Relaxed structures: P4/nmm CaHCl(001) on I-42d CuBSe2(101)

4 cells of CaHCl(001) on 2 of CuBSe2(101), with [110] along [010]; the film is strained by +2.1% and −2.1% in the plane and +0.4% along its normal. The learned potential PET-MAD placed the film on the substrate, for up to three pairs of terminations. DFT then relaxed up to 6 Å on each side of the interface, with the rest of the substrate held and the rest of the film rigid, and the same atoms of each slab alone.

The interface (16 B, 24 Ca, 24 Cl, 16 Cu, 24 H and 32 Se atoms), relaxed in r2SCAN+rVV10:
136
Lattice="5.2733 0 0 0 10.9908 0 0 0 51.84" pbc="T T F"
Se 3.919 0.525 6.702
Se 1.282 6.02 6.702
Se 3.727 3.812 7.4
Se 1.09 9.307 7.4
B 2.926 1.992 7.586
B 0.29 7.487 7.586
B 2.629 5.412 8.12
B 5.266 10.907 8.12
Se 1.237 1.632 8.515
Se 3.874 7.128 8.515
Cu 5.215 3.471 9.248
Cu 2.579 8.966 9.248
Se 1.568 5.069 9.874
Se 4.205 10.565 9.874
Cu 2.64 1.29 10.407
Cu 0.004 6.785 10.407
Se 3.953 3.096 11.223
Se 1.316 8.592 11.223
B 2.634 4.658 11.599
B 5.271 10.153 11.599
Se 1.075 0.86 12.166
Se 3.712 6.356 12.166
B 0 2.55 12.745
B 2.637 8.046 12.745
Se 1.318 4.124 13.11
Se 3.955 9.619 13.11
Cu 2.637 0.435 13.902
Cu 0 5.931 13.902
Se 4.198 2.125 14.48
Se 1.562 7.621 14.48
Cu 2.637 3.815 15.058
Cu 0 9.311 15.058
Se 1.318 0.127 15.85
Se 3.955 5.622 15.85
B 0 1.7 16.215
B 2.637 7.196 16.215
Se 1.075 3.39 16.793
Se 3.712 8.886 16.793
B 0 5.08 17.372
B 2.637 10.576 17.372
Se 3.955 1.159 17.736
Se 1.318 6.654 17.736
Cu 2.637 2.965 18.528
Cu 0 8.461 18.528
Se 4.2 4.65 19.107
Se 1.559 10.155 19.106
Cu 5.247 0.826 19.701
Cu 2.633 6.321 19.677
Se 1.304 2.647 20.442
Se 3.928 8.142 20.451
B 0.015 4.209 20.837
B 2.636 9.721 20.84
Se 3.694 0.424 21.432
Se 1.077 5.911 21.395
B 2.569 2.132 21.983
B 5.206 7.574 21.987
Se 3.934 3.682 22.346
Se 1.217 9.227 22.331
Cu 0.214 0.352 22.931
Cu 2.866 5.732 22.855
Cu 2.688 8.183 23.645
Se 1.92 1.692 23.857
Se 4.565 7.036 23.857
Cu 5.18 2.726 24.034
Cl 4.665 3.049 26.413
Cl 2.052 5.834 26.551
Cl 2.039 0.231 26.764
Cl 4.697 8.653 26.782
Ca 2.04 3.062 27.664
Ca 4.687 5.855 27.697
Ca 4.682 0.291 27.823
Ca 2.05 8.575 27.834
H 0.718 1.738 29.03
H 3.371 1.738 29.028
H 0.717 4.429 28.983
H 3.375 4.428 28.983
H 0.732 7.162 29.065
H 3.369 7.163 29.064
H 0.731 9.941 29.135
H 3.366 9.941 29.132
Ca 2.049 5.799 30.346
Ca 2.047 0.337 30.372
Ca 4.683 3.083 30.358
Ca 4.686 8.555 30.387
Cl 4.684 0.322 31.424
Cl 2.047 3.07 31.424
Cl 4.684 5.817 31.424
Cl 2.047 8.565 31.424
Cl 2.051 0.322 33.476
Cl 4.688 3.069 33.476
Cl 2.051 5.817 33.476
Cl 4.688 8.565 33.476
Ca 4.686 0.321 34.542
Ca 2.05 3.069 34.542
Ca 4.686 5.816 34.542
Ca 2.05 8.564 34.542
H 0.729 1.696 35.867
H 3.368 1.693 35.867
H 0.731 4.441 35.867
H 3.366 4.444 35.867
H 0.729 7.192 35.867
H 3.368 7.189 35.867
H 0.731 9.936 35.867
H 3.366 9.94 35.867
Ca 2.047 0.322 37.191
Ca 4.684 3.07 37.191
Ca 2.047 5.818 37.191
Ca 4.684 8.566 37.191
Cl 4.684 0.322 38.255
Cl 2.047 3.07 38.255
Cl 4.684 5.817 38.255
Cl 2.047 8.565 38.255
Cl 2.051 0.322 40.307
Cl 4.688 3.069 40.307
Cl 2.051 5.817 40.307
Cl 4.688 8.565 40.307
Ca 4.685 0.324 41.371
Ca 2.049 3.071 41.371
Ca 4.685 5.819 41.371
Ca 2.049 8.567 41.371
H 0.728 1.699 42.683
H 3.368 1.699 42.683
H 0.732 4.447 42.683
H 3.365 4.447 42.683
H 0.728 7.195 42.683
H 3.368 7.194 42.683
H 0.732 9.942 42.683
H 3.365 9.942 42.683
Ca 2.051 0.33 43.992
Ca 4.688 3.077 43.992
Ca 2.051 5.825 43.992
Ca 4.688 8.573 43.992
Cl 4.688 0.333 45.144
Cl 2.051 3.08 45.144
Cl 4.688 5.828 45.144
Cl 2.051 8.576 45.144

The strained slab of P4/nmm CaHCl(001) alone (24 Ca, 24 Cl and 24 H atoms), relaxed in r2SCAN+rVV10:
72
Lattice="5.2733 0 0 0 10.9908 0 0 0 32" pbc="T T F"
Cl 2.049 0.327 6.723
Cl 4.684 3.073 6.721
Cl 2.046 5.822 6.722
Cl 4.687 8.575 6.722
Ca 4.683 0.32 7.875
Ca 2.048 3.07 7.876
Ca 4.684 5.817 7.874
Ca 2.047 8.567 7.877
H 0.727 1.692 9.182
H 3.365 1.689 9.184
H 0.729 4.442 9.183
H 3.365 4.442 9.182
H 0.726 7.189 9.183
H 3.363 7.188 9.183
H 0.73 9.937 9.184
H 3.365 9.935 9.184
Ca 2.05 0.32 10.494
Ca 4.687 3.067 10.498
Ca 2.048 5.816 10.496
Ca 4.686 8.562 10.496
Cl 4.687 0.315 11.56
Cl 2.05 3.063 11.56
Cl 4.687 5.811 11.56
Cl 2.05 8.559 11.56
Cl 2.054 0.315 13.612
Cl 4.69 3.063 13.612
Cl 2.054 5.811 13.612
Cl 4.69 8.559 13.612
Ca 4.689 0.315 14.677
Ca 2.052 3.062 14.677
Ca 4.689 5.81 14.677
Ca 2.052 8.558 14.677
H 0.732 1.69 16.002
H 3.37 1.687 16.002
H 0.734 4.434 16.002
H 3.368 4.438 16.002
H 0.732 7.186 16.002
H 3.37 7.182 16.002
H 0.734 9.93 16.002
H 3.368 9.933 16.002
Ca 2.05 0.316 17.326
Ca 4.687 3.064 17.326
Ca 2.05 5.811 17.326
Ca 4.687 8.559 17.326
Cl 4.687 0.315 18.391
Cl 2.05 3.063 18.391
Cl 4.687 5.811 18.391
Cl 2.05 8.559 18.391
Cl 2.054 0.315 20.443
Cl 4.69 3.063 20.443
Cl 2.054 5.811 20.443
Cl 4.69 8.559 20.443
Ca 4.688 0.317 21.507
Ca 2.051 3.065 21.507
Ca 4.688 5.813 21.507
Ca 2.051 8.56 21.507
H 0.731 1.693 22.818
H 3.371 1.693 22.819
H 0.734 4.44 22.819
H 3.368 4.441 22.818
H 0.731 7.188 22.818
H 3.371 7.188 22.819
H 0.734 9.936 22.819
H 3.368 9.936 22.818
Ca 2.054 0.323 24.127
Ca 4.69 3.071 24.127
Ca 2.054 5.819 24.127
Ca 4.69 8.566 24.127
Cl 4.691 0.326 25.279
Cl 2.054 3.074 25.279
Cl 4.691 5.822 25.279
Cl 2.054 8.569 25.279

The interface (16 B, 24 Ca, 24 Cl, 16 Cu, 24 H and 32 Se atoms), relaxed in r2SCAN+rVV10:
136
Lattice="5.2733 0 0 0 10.9908 0 0 0 51.84" pbc="T T F"
Se 1.959 2.655 6.562
Se 4.596 8.151 6.562
Cu 0.083 1.523 6.831
Cu 2.72 7.018 6.831
Cu 0.25 3.924 7.614
Cu 2.887 9.419 7.614
Se 3.881 0.511 8.163
Se 1.244 6.006 8.163
B 2.577 2.156 8.462
B 5.213 7.652 8.462
Se 3.709 3.82 9.091
Se 1.072 9.315 9.091
B 0.003 0.025 9.66
B 2.639 5.52 9.66
Se 1.303 1.599 10.027
Se 3.94 7.095 10.027
Cu 5.271 3.41 10.816
Cu 2.634 8.906 10.816
Se 1.562 5.089 11.392
Se 4.199 10.585 11.392
Cu 2.637 1.285 11.966
Cu 0 6.781 11.966
Se 3.955 3.092 12.758
Se 1.318 8.588 12.758
B 2.637 4.666 13.123
B 0 10.161 13.123
Se 1.075 0.86 13.701
Se 3.712 6.356 13.701
B 0 2.55 14.28
B 2.637 8.046 14.28
Se 1.318 4.124 14.645
Se 3.955 9.619 14.645
Cu 2.637 0.435 15.436
Cu 0 5.931 15.436
Se 4.198 2.125 16.015
Se 1.562 7.621 16.015
Cu 2.637 3.815 16.593
Cu 0 9.311 16.593
Se 1.318 0.127 17.385
Se 3.955 5.622 17.385
B 0 1.7 17.75
B 2.637 7.196 17.75
Se 1.075 3.39 18.328
Se 3.712 8.886 18.328
B 5.263 5.086 18.897
B 2.628 10.584 18.89
Se 3.944 1.156 19.27
Se 1.306 6.65 19.271
Cu 2.624 2.952 20.123
Cu 5.259 8.447 20.127
Se 4.195 4.679 20.619
Se 1.558 10.181 20.602
Cu 5.189 0.787 21.255
Cu 2.545 6.271 21.256
Se 1.207 2.62 21.973
Se 3.83 8.108 21.967
B 2.616 9.832 22.34
B 5.25 4.336 22.365
B 2.917 2.251 22.841
B 0.279 7.755 22.819
Se 3.701 0.425 23.091
Se 1.066 5.931 23.099
Se 1.25 9.23 23.718
Se 3.924 3.684 23.773
Cl 2.475 2.262 26.715
Cl 5.161 5.066 26.773
Cl 2.534 7.741 26.78
Cl 5.122 10.522 26.763
Ca 5.134 2.278 27.868
Ca 2.51 5.036 27.895
Ca 5.149 7.77 27.916
Ca 2.501 10.517 27.892
H 1.182 0.908 29.189
H 3.816 0.912 29.188
H 1.187 3.647 29.187
H 3.822 3.647 29.182
H 1.194 6.399 29.212
H 3.83 6.396 29.214
H 1.19 9.15 29.2
H 3.823 9.15 29.204
Ca 2.503 2.279 30.501
Ca 5.145 5.022 30.504
Ca 2.509 7.773 30.512
Ca 5.14 10.526 30.502
Cl 5.142 2.279 31.569
Cl 2.506 5.026 31.569
Cl 5.142 7.774 31.569
Cl 2.506 10.522 31.569
Cl 2.509 2.279 33.621
Cl 5.146 5.026 33.621
Cl 2.509 7.774 33.621
Cl 5.146 10.522 33.621
Ca 5.145 2.278 34.687
Ca 2.508 5.026 34.687
Ca 5.145 7.773 34.687
Ca 2.508 10.521 34.687
H 1.189 0.902 36.012
H 3.824 0.906 36.012
H 3.826 3.65 36.012
H 1.187 3.653 36.012
H 1.189 6.398 36.012
H 3.824 6.401 36.012
H 1.187 9.149 36.012
H 3.826 9.145 36.012
Ca 2.506 2.279 37.336
Ca 5.142 5.027 37.336
Ca 2.506 7.774 37.336
Ca 5.142 10.522 37.336
Cl 5.142 2.279 38.401
Cl 2.506 5.026 38.401
Cl 5.142 7.774 38.401
Cl 2.506 10.522 38.401
Cl 2.509 2.279 40.453
Cl 5.146 5.026 40.453
Cl 2.509 7.774 40.453
Cl 5.146 10.522 40.453
Ca 5.143 2.28 41.516
Ca 2.507 5.028 41.516
Ca 5.143 7.776 41.516
Ca 2.507 10.524 41.516
H 1.19 0.908 42.828
H 3.823 0.908 42.828
H 1.187 3.656 42.828
H 3.826 3.656 42.828
H 1.19 6.403 42.828
H 3.823 6.404 42.828
H 1.187 9.152 42.828
H 3.826 9.151 42.828
Ca 2.509 2.286 44.137
Ca 5.146 5.034 44.137
Ca 2.509 7.782 44.137
Ca 5.146 10.529 44.137
Cl 5.146 2.289 45.289
Cl 2.51 5.037 45.289
Cl 5.146 7.785 45.289
Cl 2.51 10.532 45.289
